Relaxed structures from a DFT study of W on Sc's site at the superlattice intrinsic stacking fault on (111) in Al3Sc (Pm-3m)

They can include metastable forms and reference structures, such as a clean host or a free molecule. Learned potentials proposed many of the starting structures, and made any amorphous part.

A guest at one site (Al90Sc29W), relaxed in r2SCAN:
120
Lattice="8.6692 -5.0052 0 0 10.0104 0 -2.8897 -1.6684 23.5511" pbc="T T T"
Sc 5.781 -3.333 1.213
Al 1.447 -0.829 1.21
Al 4.336 -0.83 1.209
Al 7.225 -0.829 1.21
Al 0.003 1.673 1.21
Sc 2.891 1.673 1.207
Al 5.782 1.673 1.209
Al 1.447 4.175 1.209
Al 4.337 4.175 1.209
Al 7.226 4.175 1.208
Sc 0.002 6.678 1.213
Al 2.892 6.677 1.21
Al 7.229 -4.166 3.579
Sc 2.892 -1.667 3.57
Al 5.78 -1.662 3.579
Al 1.447 0.839 3.572
Al 4.337 0.838 3.574
Al 7.225 0.84 3.578
Sc 0 3.343 3.57
Al 2.891 3.342 3.574
Sc 5.784 3.343 3.57
Al 1.448 5.841 3.579
Al 4.337 5.842 3.578
Al 0.003 8.348 3.579
Al 4.337 -2.5 5.948
Al 7.225 -2.496 5.947
Al 2.891 -0.001 5.93
Al 1.442 2.509 5.93
Al 4.342 2.51 5.93
Al 7.229 2.51 5.949
Al 0 5.011 5.948
Al 5.785 5.01 5.949
Al 1.448 7.51 5.947
Sc 0.007 0.007 5.952
Sc 5.776 0.009 5.953
Sc 2.893 5.003 5.953
Sc 5.784 -3.33 8.34
Al 1.467 -0.836 8.295
Al 4.319 -0.837 8.298
Al 7.217 -0.822 8.295
Al 0.007 1.693 8.295
Sc 2.895 1.674 8.269
Al 5.781 1.694 8.296
Al 1.432 4.163 8.298
Al 4.355 4.165 8.296
Al 7.24 4.183 8.299
Sc 0.005 6.678 8.34
Al 2.894 6.666 8.295
Al 7.353 -4.195 10.658
Sc 2.892 -1.724 10.657
Al 5.742 -1.539 10.659
Al 7.101 0.811 10.658
Al 1.469 0.851 10.7
Al 4.315 0.851 10.7
Al 2.891 3.316 10.7
Sc -0.05 3.371 10.657
Sc 5.833 3.371 10.656
Al 1.535 5.747 10.659
Al 4.25 5.749 10.658
Al 0.04 8.471 10.658
Sc 5.782 -3.332 12.933
Sc 0.003 6.679 12.933
Al 2.893 -3.459 12.979
Al -1.336 -0.768 12.978
Al 1.425 -0.744 12.978
Al 4.36 -0.743 12.977
Al 0.065 1.61 12.978
Al 5.72 1.613 12.979
Al -1.552 4.24 12.979
Al 1.533 4.152 12.977
Al 4.254 4.152 12.979
W 2.892 1.673 13.083
Al 4.335 -4.177 15.292
Al 0.009 -1.656 15.294
Sc 2.89 -1.688 15.308
Al 5.773 -1.656 15.294
Al -1.433 0.841 15.294
Al 1.469 0.851 15.288
Al 4.315 0.851 15.29
Al 2.892 3.316 15.29
Sc -0.019 3.352 15.308
Sc 5.802 3.353 15.312
Al -1.453 5.847 15.292
Al 1.449 5.833 15.294
Sc 0.01 0.009 17.647
Sc 5.776 0.009 17.646
Sc 2.893 5.002 17.646
Al 5.787 -4.999 17.667
Al 1.448 -2.502 17.667
Al 4.337 -2.503 17.665
Al 2.893 0.012 17.654
Al -1.446 2.51 17.667
Al 1.454 2.504 17.654
Al 4.331 2.504 17.655
Al -0.002 5.012 17.665
Al -1.438 7.516 17.667
Al 2.893 -3.333 20.028
Sc 5.783 -3.331 20.029
Al -1.442 -0.829 20.029
Al 1.446 -0.827 20.027
Al 4.339 -0.827 20.029
Al 0.004 1.671 20.027
Sc 2.893 1.673 20.021
Al 5.783 1.671 20.028
Al -1.443 4.177 20.028
Al 1.45 4.176 20.029
Al 4.335 4.178 20.028
Sc 0.004 6.679 20.029
Al 4.337 -4.166 22.396
Al 0.003 -1.663 22.393
Sc 2.893 -1.663 22.395
Al 5.783 -1.662 22.394
Al -1.442 0.839 22.393
Al 1.448 0.84 22.393
Al 4.339 0.839 22.393
Sc 0.004 3.342 22.395
Al 2.893 3.344 22.393
Sc 5.783 3.342 22.395
Al -1.442 5.844 22.396
Al 1.449 5.844 22.394

A guest at one site (Al90Sc29W), relaxed in r2SCAN:
120
Lattice="8.6692 -5.0052 0 0 10.0104 0 -2.8897 -1.6684 23.5511" pbc="T T T"
Sc 5.782 -3.333 1.205
Al 1.449 -0.831 1.205
Al 4.337 -0.832 1.205
Al 7.228 -0.83 1.206
Al 0.002 1.675 1.205
Sc 2.891 1.672 1.205
Al 5.781 1.672 1.205
Al 1.445 4.176 1.205
Al 4.336 4.175 1.205
Al 7.225 4.175 1.202
Sc 0.002 6.678 1.205
Al 2.893 6.679 1.206
Al 7.227 -4.168 3.57
Sc 2.891 -1.665 3.571
Al 5.781 -1.664 3.572
Al 1.446 0.838 3.569
Al 4.338 0.838 3.572
Al 7.225 0.838 3.57
Sc 0.001 3.341 3.571
Al 2.891 3.343 3.572
Sc 5.78 3.34 3.567
Al 1.447 5.843 3.572
Al 4.336 5.843 3.57
Al 0.001 8.347 3.57
Al 4.336 -2.497 5.938
Al 7.227 -2.497 5.937
Sc 0.004 0.005 5.947
Al 2.892 0.003 5.938
Sc 5.782 0.003 5.946
Al 1.445 2.508 5.938
Al 4.341 2.509 5.932
Al 7.223 2.509 5.933
Al 0.002 5.008 5.938
Sc 2.89 5.011 5.946
Al 5.781 5.006 5.933
Al 1.448 7.513 5.937
Sc 5.784 -3.332 8.3
Al 1.454 -0.835 8.304
Al 4.327 -0.831 8.305
Al 7.237 -0.831 8.303
Al 0.001 1.682 8.304
Sc 2.893 1.674 8.298
Al 5.783 1.681 8.282
Al 1.441 4.168 8.305
Al 4.345 4.173 8.282
Al 7.22 4.172 8.285
Sc 0.004 6.68 8.3
Al 2.896 6.688 8.303
Al 7.292 -4.211 10.634
Al 5.781 -1.563 10.641
Al 1.362 0.79 10.641
Al 4.407 0.804 10.633
Al 7.156 0.805 10.635
Sc 5.781 3.341 10.637
Al 2.897 3.419 10.633
Al 1.534 5.793 10.641
Al 4.272 5.8 10.635
Al -0.004 8.426 10.634
Sc 2.893 -1.664 10.69
Sc 0.003 3.342 10.69
Al 2.921 -3.444 13.004
Sc 5.782 -3.291 12.958
Al -1.464 -0.842 13.037
Al 1.338 -0.796 13.003
Al 4.419 -0.751 13.003
Al -0.023 1.562 13.003
Sc 2.855 1.652 12.954
Al 5.782 1.698 13.037
Al 1.556 4.208 13.003
Al 4.359 4.164 13.037
Al -1.525 4.257 13.004
Sc 0.038 6.658 12.958
Al 4.373 -4.209 15.319
Al -0.054 -1.673 15.322
Sc 2.891 -1.665 15.306
Al 5.781 -1.667 15.322
Al -1.478 0.794 15.322
Al 1.45 0.84 15.318
Al 4.357 0.893 15.32
Sc 0.001 3.34 15.306
Al 2.948 3.332 15.32
Al 1.444 5.845 15.322
Al -1.462 5.896 15.319
W 5.781 3.341 15.447
Al 5.784 -5.013 17.652
Al 1.436 -2.502 17.658
Al 4.348 -2.505 17.657
Sc 0.011 0.01 17.656
Al 2.894 0.018 17.657
Sc 5.782 -0.002 17.657
Al -1.452 2.5 17.658
Al 1.46 2.502 17.657
Al 4.35 2.515 17.653
Al 0.001 5.023 17.657
Sc 2.887 5.014 17.657
Al -1.453 7.52 17.652
Al 2.89 -3.333 20.024
Sc 5.783 -3.338 20.025
Al -1.447 -0.832 20.022
Al 1.448 -0.825 20.024
Al 4.34 -0.831 20.025
Al 0.007 1.671 20.024
Sc 2.899 1.677 20.025
Al 5.783 1.68 20.021
Al -1.444 4.174 20.024
Al 1.448 4.179 20.025
Al 4.344 4.173 20.021
Sc -0.002 6.682 20.025
Al 4.34 -4.165 22.392
Al 0.003 -1.664 22.391
Sc 2.894 -1.663 22.386
Al 5.783 -1.665 22.391
Al -1.442 0.84 22.391
Al 1.448 0.839 22.391
Al 4.339 0.84 22.39
Sc 0.004 3.342 22.386
Al 2.894 3.342 22.39
Sc 5.784 3.342 22.384
Al -1.44 5.846 22.392
Al 1.447 5.845 22.391

A guest at one site (Al90Sc29W), relaxed in r2SCAN:
120
Lattice="8.6692 -5.0052 0 0 10.0104 0 -2.8897 -1.6684 23.5511" pbc="T T T"
Sc 5.781 -3.332 1.198
Al 1.446 -0.828 1.199
Al 4.339 -0.828 1.199
Al 7.224 -0.828 1.202
Al 0.003 1.671 1.199
Sc 2.892 1.673 1.184
Al 5.782 1.672 1.2
Al 1.449 4.176 1.199
Al 4.336 4.176 1.2
Al 7.226 4.175 1.201
Sc 0.002 6.678 1.198
Al 2.892 6.675 1.202
Al 7.228 -4.169 3.568
Sc 2.891 -1.664 3.564
Al 5.781 -1.66 3.568
Al 1.444 0.837 3.562
Al 4.339 0.836 3.564
Al 7.224 0.837 3.566
Sc 0.001 3.341 3.564
Al 2.891 3.345 3.564
Sc 5.781 3.341 3.564
Al 1.45 5.842 3.568
Al 4.334 5.843 3.566
Al 0.001 8.349 3.568
Al 4.334 -2.498 5.934
Al 7.226 -2.498 5.931
Sc 0.001 0.004 5.944
Al 2.891 0.003 5.932
Sc 5.78 0.004 5.946
Al 1.445 2.507 5.932
Al 4.338 2.508 5.93
Al 7.224 2.508 5.934
Al 0.001 5.007 5.934
Sc 2.891 5.009 5.946
Al 5.781 5.007 5.934
Al 1.447 7.512 5.931
Sc 5.783 -3.331 8.296
Al 1.457 -0.834 8.292
Al 4.33 -0.834 8.297
Al 7.235 -0.833 8.294
Al 0.003 1.684 8.292
Sc 2.894 1.674 8.296
Al 5.782 1.681 8.295
Al 1.44 4.172 8.297
Al 4.344 4.172 8.295
Al 7.218 4.17 8.294
Sc 0.004 6.679 8.296
Al 2.893 6.687 8.294
Al 7.297 -4.208 10.642
Al 5.781 -1.585 10.643
Al 1.377 0.798 10.643
Al 4.405 0.799 10.644
Al 7.159 0.8 10.644
Al 2.892 3.421 10.644
Al 1.515 5.804 10.643
Al 4.269 5.805 10.644
Al 0.001 8.428 10.642
Sc 2.89 -1.662 10.666
Sc 0.002 3.339 10.666
Sc 5.783 3.342 10.666
Al 2.898 -3.417 12.997
Sc 5.791 -3.336 12.985
Al -1.368 -0.787 13.006
Al 1.373 -0.784 13.008
Al 4.412 -0.791 12.996
Al 0.004 1.586 13.008
Al 5.78 1.589 12.998
Sc 2.885 1.669 12.984
Al -1.513 4.223 12.997
Al 1.518 4.221 12.996
Al 4.263 4.216 12.998
Sc 0.003 6.688 12.985
Al 4.354 -4.159 15.346
Sc 2.903 -1.672 15.331
Al 5.783 -1.681 15.347
Al 4.32 0.846 15.347
Al 2.89 3.323 15.347
Sc 5.768 3.333 15.331
Sc 0.001 3.355 15.331
Al -1.427 5.855 15.346
Al 1.432 5.853 15.347
Al 0.003 -1.656 15.376
Al -1.436 0.835 15.376
Al 1.442 0.836 15.375
W 0.003 0.005 17.646
Al 5.827 -5.002 17.681
Al 1.427 -2.458 17.682
Al 4.338 -2.497 17.679
Al 2.849 0.005 17.68
Sc 5.784 0.006 17.668
Al -1.418 2.47 17.682
Al 1.425 2.47 17.68
Al 4.337 2.507 17.68
Al 0.004 5.01 17.679
Sc 2.894 5.011 17.668
Al -1.421 7.552 17.681
Al 2.888 -3.32 20.016
Sc 5.768 -3.322 20.031
Al -1.418 -0.815 19.978
Al 1.425 -0.815 19.977
Al 4.325 -0.831 20.017
Al 0.004 1.647 19.977
Sc 2.909 1.683 20.032
Al 5.789 1.685 20.016
Al -1.434 4.166 20.016
Al 1.44 4.166 20.017
Al 4.351 4.176 20.016
Sc 0.004 6.661 20.031
Al 4.337 -4.164 22.385
Al 0.003 -1.656 22.37
Sc 2.887 -1.658 22.378
Al 5.78 -1.662 22.384
Al -1.435 0.835 22.37
Al 1.444 0.837 22.373
Al 4.34 0.842 22.384
Sc 0.005 3.334 22.378
Al 2.896 3.342 22.384
Sc 5.791 3.346 22.377
Al -1.44 5.843 22.385
Al 1.448 5.842 22.384

A guest at one site (Al90Sc29W), relaxed in r2SCAN:
120
Lattice="8.6692 -5.0052 0 0 10.0104 0 -2.8897 -1.6684 23.5511" pbc="T T T"
Sc 5.782 -3.34 1.192
Al 1.448 -0.827 1.196
Al 4.338 -0.832 1.194
Al 7.225 -0.832 1.196
Al 0.005 1.673 1.196
Sc 2.897 1.676 1.19
Al 5.781 1.68 1.182
Al 1.446 4.177 1.194
Al 4.342 4.172 1.182
Al 7.221 4.172 1.181
Sc -0.005 6.682 1.192
Al 2.889 6.678 1.196
Sc 5.782 3.341 3.543
Al 7.227 -4.167 3.562
Sc 2.891 -1.665 3.556
Al 5.781 -1.664 3.563
Al 1.445 0.838 3.561
Al 4.336 0.839 3.561
Al 7.227 0.84 3.561
Sc 0.001 3.342 3.556
Al 2.892 3.341 3.561
Al 1.446 5.844 3.563
Al 4.338 5.844 3.561
Al 0.001 8.347 3.562
Al 4.337 -2.498 5.927
Al 7.226 -2.498 5.926
Sc 0.003 0.005 5.941
Al 2.891 0.002 5.926
Sc 5.781 0.004 5.939
Al 1.445 2.507 5.926
Al 4.336 2.507 5.922
Al 7.227 2.506 5.925
Al 0.002 5.01 5.927
Sc 2.891 5.009 5.939
Al 5.782 5.011 5.925
Al 1.446 7.512 5.926
Sc 5.783 -3.332 8.293
Al 1.454 -0.833 8.287
Al 4.33 -0.834 8.288
Al 7.234 -0.834 8.286
Al 0.003 1.681 8.287
Sc 2.893 1.674 8.285
Al 5.782 1.682 8.286
Al 1.44 4.171 8.288
Al 4.345 4.172 8.286
Al 7.221 4.172 8.288
Sc 0.003 6.679 8.293
Al 2.892 6.686 8.286
Al 7.298 -4.207 10.638
Al 5.779 -1.582 10.638
Al 1.383 0.802 10.637
Al 4.401 0.8 10.636
Al 7.155 0.8 10.639
Al 2.891 3.416 10.636
Al 1.516 5.8 10.638
Al 4.267 5.802 10.639
Al 0.003 8.428 10.638
Sc 2.892 -1.667 10.654
Sc 0 3.343 10.654
Sc 5.783 3.342 10.655
Al 2.894 -3.411 12.991
Sc 5.783 -3.332 12.974
Al -1.374 -0.79 12.989
Al 1.38 -0.787 12.992
Al 4.405 -0.789 12.991
Al 0.005 1.593 12.992
Al 5.781 1.594 12.992
Sc 2.893 1.673 12.992
Al -1.51 4.217 12.991
Al 1.516 4.214 12.991
Al 4.268 4.215 12.992
Sc 0.003 6.679 12.974
Al 4.344 -4.159 15.336
Al -0.001 -1.671 15.338
Sc 2.891 -1.655 15.342
Al 5.784 -1.672 15.338
Al -1.451 0.839 15.338
Sc 0.01 3.336 15.342
Sc 5.773 3.336 15.344
Al -1.433 5.847 15.336
Al 1.441 5.85 15.338
Al 1.461 0.847 15.353
Al 4.323 0.847 15.354
Al 2.892 3.326 15.354
Al 5.778 -5.012 17.701
Al 1.456 -2.487 17.703
Al 4.331 -2.487 17.701
Sc -0.013 -0.004 17.673
Al 2.893 0.031 17.733
Sc 5.8 -0.004 17.675
Al -1.429 2.51 17.703
Al 1.471 2.495 17.733
Al 4.316 2.495 17.735
Al 0.009 5 17.701
Sc 2.894 5.03 17.675
Al -1.454 7.515 17.701
Al 2.894 -3.333 20.036
Sc 5.784 -3.331 20.041
Al -1.441 -0.829 20.037
Al 1.469 -0.788 20.037
Al 4.317 -0.789 20.039
Al 0.049 1.671 20.037
W 2.893 1.673 20.043
Al 5.739 1.671 20.038
Al 1.473 4.138 20.039
Al 4.314 4.139 20.038
Al -1.442 4.177 20.036
Sc 0.005 6.679 20.041
Al 1.467 0.85 22.348
Al 4.32 0.851 22.348
Al 2.894 3.32 22.348
Al 4.329 -4.175 22.379
Sc 2.894 -1.678 22.387
Al 0.007 -1.649 22.378
Al 5.779 -1.649 22.377
Al -1.427 0.836 22.378
Sc -0.009 3.35 22.387
Sc 5.798 3.35 22.389
Al -1.454 5.842 22.379
Al 1.459 5.834 22.377

A guest at one site (Al90Sc29W), relaxed in r2SCAN:
120
Lattice="8.6692 -5.0052 0 0 10.0104 0 -2.8897 -1.6684 23.5511" pbc="T T T"
Sc 5.768 -3.326 1.2
Al 1.428 -0.818 1.159
Al 4.325 -0.833 1.189
Al 7.235 -0.839 1.19
Al 0.003 1.651 1.159
Sc 2.905 1.681 1.203
Al 5.785 1.684 1.191
Al 1.439 4.167 1.189
Al 4.348 4.173 1.191
Al 7.244 4.186 1.157
Sc 0.001 6.663 1.2
Al 2.888 6.69 1.19
Al 7.232 -4.171 3.546
Al 1.441 0.835 3.544
Sc 5.787 3.344 3.549
Al 0.001 8.354 3.546
Sc 2.884 -1.659 3.55
Al 5.778 -1.662 3.558
Al 4.34 0.839 3.558
Al 7.226 0.836 3.556
Sc 0.002 3.332 3.55
Al 2.894 3.344 3.558
Al 1.447 5.84 3.558
Al 4.334 5.845 3.556
Al 4.333 -2.496 5.923
Al 7.229 -2.497 5.921
Sc 0.003 0.005 5.92
Al 2.893 0.001 5.922
Sc 5.782 0.003 5.932
Al 1.444 2.51 5.922
Al 4.339 2.508 5.922
Al 7.223 2.509 5.921
Al 0.002 5.006 5.923
Sc 2.891 5.01 5.932
Al 5.782 5.006 5.921
Al 1.449 7.514 5.921
Sc 5.783 -3.331 8.283
Al 1.458 -0.834 8.278
Al 4.33 -0.834 8.284
Al 7.236 -0.833 8.281
Al 0.004 1.685 8.278
Sc 2.894 1.674 8.286
Al 5.782 1.682 8.281
Al 1.44 4.172 8.284
Al 4.345 4.172 8.281
Al 7.217 4.17 8.28
Sc 0.004 6.679 8.283
Al 2.894 6.688 8.281
Al 7.296 -4.208 10.629
Al 5.781 -1.582 10.629
Al 1.377 0.798 10.629
Al 4.409 0.797 10.629
Al 7.157 0.799 10.63
Sc 5.783 3.342 10.648
Al 2.892 3.424 10.629
Al 1.518 5.802 10.629
Al 4.267 5.804 10.63
Al 0.001 8.427 10.629
Sc 2.891 -1.663 10.652
Sc 0.002 3.34 10.652
Al 2.894 -3.413 12.986
Sc 5.783 -3.332 12.965
Al -1.377 -0.792 12.988
Al 1.377 -0.789 12.986
Al 4.407 -0.789 12.984
Al 0.002 1.592 12.986
Al 5.783 1.596 12.989
Sc 2.89 1.672 12.962
Al -1.512 4.218 12.986
Al 1.517 4.216 12.984
Al 4.27 4.215 12.989
Sc 0.003 6.679 12.965
Al 4.344 -4.164 15.332
Al 0 -1.671 15.335
Sc 2.891 -1.665 15.335
Al 5.781 -1.671 15.332
Al -1.45 0.84 15.335
Al 1.454 0.843 15.33
Al 4.331 0.842 15.334
Sc 0.001 3.341 15.335
Al 2.892 3.334 15.334
Al -1.437 5.849 15.332
Al 1.441 5.847 15.332
Sc 5.78 3.34 15.352
Al 5.784 -5.007 17.708
Al 1.448 -2.5 17.695
Al 4.34 -2.497 17.694
Sc -0.002 0.002 17.686
Al 2.891 0.008 17.693
Sc 5.783 0.013 17.685
Al -1.443 2.509 17.695
Al 1.449 2.505 17.693
Al 4.344 2.511 17.71
Al 0.005 5.012 17.694
Sc 2.9 5.007 17.685
Al -1.447 7.517 17.708
Al 2.898 -3.347 20.059
Sc 5.784 -3.314 20.052
Al -1.462 -0.841 20.096
Al 1.433 -0.824 20.06
Al 4.348 -0.818 20.061
Al 0 1.658 20.06
Sc 2.878 1.665 20.051
Al 5.783 1.697 20.094
Al -1.452 4.188 20.059
Al 1.463 4.179 20.061
Al 4.358 4.164 20.094
Sc 0.019 6.671 20.052
Al 4.361 -4.204 22.401
Al -0.04 -1.663 22.401
Sc 2.894 -1.663 22.399
Al 5.783 -1.662 22.399
Al -1.463 0.802 22.401
Al 1.447 0.839 22.4
Al 4.361 0.878 22.4
Sc 0.004 3.343 22.399
Al 2.938 3.342 22.4
W 5.784 3.343 22.407
Al 1.45 5.844 22.399
Al -1.463 5.883 22.401
